Relaxed structures from a DFT study of Al on Zn's site next to a vacancy of Zn in ZnO (P63mc)

They can include metastable forms, forms that only their symmetry keeps from distorting, and reference structures, such as a clean host or a free molecule. Many lattices were held, and may come from another functional. Learned potentials proposed many of the starting structures, and made any amorphous part.

A supercell with the defect (1 Al, 70 O and 68 Zn atoms, charge -1), relaxed in r2SCAN:
139
Lattice="0 11.2078 -5.2115 8.0885 -8.4059 -5.2115 -8.0885 -8.4059 -5.2115" pbc="T T T"
O -0.002 -9.366 -13.637
O -0.019 -3.711 -13.637
O 1.624 -6.531 -13.329
Zn 0.004 -7.47 -13.066
Zn 1.614 -4.664 -13.067
Zn -1.618 -4.67 -13.028
Zn -3.264 -1.862 -13.018
Zn -0.001 -1.854 -13.033
Zn 3.257 -1.866 -13.029
O -3.252 -7.471 -11.054
O -4.514 0.904 -11.062
O 1.6 0.938 -11.058
O -0.024 -13.058 -11.027
O -1.631 -10.281 -11.041
O 1.629 -10.296 -11.033
O -0.035 -7.503 -11.022
O -1.623 -4.672 -11.041
O 1.618 -4.612 -11.033
O -3.238 -1.884 -11.044
O 3.252 -1.856 -11.049
O -0.02 -1.823 -11.047
O 4.824 0.949 -11.041
O -1.699 1.044 -10.984
Zn 1.626 -6.536 -10.575
Zn 0.018 -14.984 -10.414
Zn 1.632 -12.186 -10.432
Zn -1.63 -12.142 -10.398
Zn 0.002 -9.36 -10.423
Zn -1.626 -6.546 -10.426
Zn -3.246 -3.745 -10.424
Zn -0.009 -3.715 -10.441
Zn 3.254 -3.731 -10.439
Zn -4.867 -0.884 -10.428
Zn -1.65 -0.918 -10.444
Zn 1.632 -0.934 -10.436
Zn 4.889 -0.916 -10.436
Al -3.215 1.854 -10.435
Zn 0.025 1.901 -10.431
Zn 3.227 1.881 -10.43
Zn 6.516 1.868 -10.421
O -3.208 1.869 -8.638
O -3.244 -9.337 -8.457
O 1.626 -6.538 -8.528
O -0.01 -3.731 -8.453
O 3.251 -3.736 -8.455
O -1.625 -0.922 -8.466
O 1.618 -0.93 -8.458
O 0.002 1.882 -8.459
O 3.223 1.876 -8.451
O -1.613 4.663 -8.461
O 1.617 4.682 -8.459
O -1.634 -12.119 -8.406
O 1.63 -12.149 -8.443
O -0.005 -9.356 -8.424
O 3.247 -9.346 -8.445
O -4.846 -6.553 -8.445
O -1.632 -6.548 -8.427
O 4.86 -6.536 -8.431
O 6.473 -3.755 -8.435
O -6.468 -3.749 -8.425
O -3.243 -3.748 -8.444
O -4.843 -0.949 -8.448
O 4.858 -0.934 -8.448
O 6.452 1.875 -8.432
O -4.824 4.677 -8.44
O 4.842 4.677 -8.438
Zn 0.027 -7.461 -7.873
Zn 1.621 -4.683 -7.872
Zn -4.86 0.929 -7.871
Zn -4.885 -10.25 -7.751
Zn -1.639 -10.252 -7.817
Zn 1.633 -10.281 -7.829
Zn 4.886 -10.255 -7.796
Zn -3.248 -7.482 -7.827
Zn 3.222 -7.468 -7.846
Zn -4.857 -4.696 -7.796
Zn -1.621 -4.671 -7.831
Zn 4.854 -4.672 -7.793
Zn -6.467 -1.869 -7.804
Zn -3.236 -1.883 -7.823
Zn -0.002 -1.862 -7.841
Zn 3.24 -1.869 -7.833
Zn 6.469 -1.881 -7.812
Zn -1.606 0.937 -7.837
Zn 1.617 0.935 -7.823
Zn 4.848 0.938 -7.822
Zn -3.228 3.733 -7.831
Zn 0.009 3.75 -7.815
Zn 3.226 3.741 -7.816
Zn -1.594 6.546 -7.799
Zn 1.605 6.554 -7.808
O 0.008 -7.459 -5.876
O 3.219 -7.462 -5.859
O -6.469 -7.31 -5.885
O -1.623 -4.699 -5.85
O 1.617 -4.663 -5.883
O -0.004 -1.869 -5.867
O 3.229 -1.866 -5.858
O -4.795 0.909 -5.853
O -1.615 0.945 -5.881
O 1.611 0.929 -5.853
O -3.227 3.706 -5.867
O -0.155 9.236 -5.896
O -3.208 -7.65 -5.785
O 6.449 -7.46 -5.828
O -4.804 -4.684 -5.82
O 4.836 -4.663 -5.817
O -3.216 -1.875 -5.85
O 0.012 3.736 -5.844
O 3.223 3.73 -5.839
O -1.621 6.489 -5.833
O 1.637 6.539 -5.832
Zn -4.876 -6.587 -5.204
Zn -1.606 -6.549 -5.222
Zn 1.618 -6.515 -5.225
Zn 4.842 -6.54 -5.209
Zn -3.215 -3.73 -5.193
Zn -0.001 -3.737 -5.238
Zn 3.215 -3.723 -5.204
Zn -4.839 -0.944 -5.215
Zn -1.609 -0.924 -5.225
Zn 1.612 -0.941 -5.215
Zn 4.841 -0.933 -5.219
Zn -3.226 1.855 -5.186
Zn 0.003 1.869 -5.213
Zn 3.222 1.864 -5.205
Zn -1.617 4.645 -5.197
Zn 1.618 4.68 -5.188
Zn 0.009 7.493 -5.199
O 0.004 -3.745 -3.273
O -1.611 -0.919 -3.266
O 1.624 -0.945 -3.257
O -0.007 1.861 -3.255
O -3.213 -3.725 -3.22
O 3.22 -3.715 -3.229
Zn 0.015 -1.86 -2.562
Zn -1.606 0.925 -2.586
Zn 1.603 0.896 -2.554
Zn 0.003 3.708 -2.577
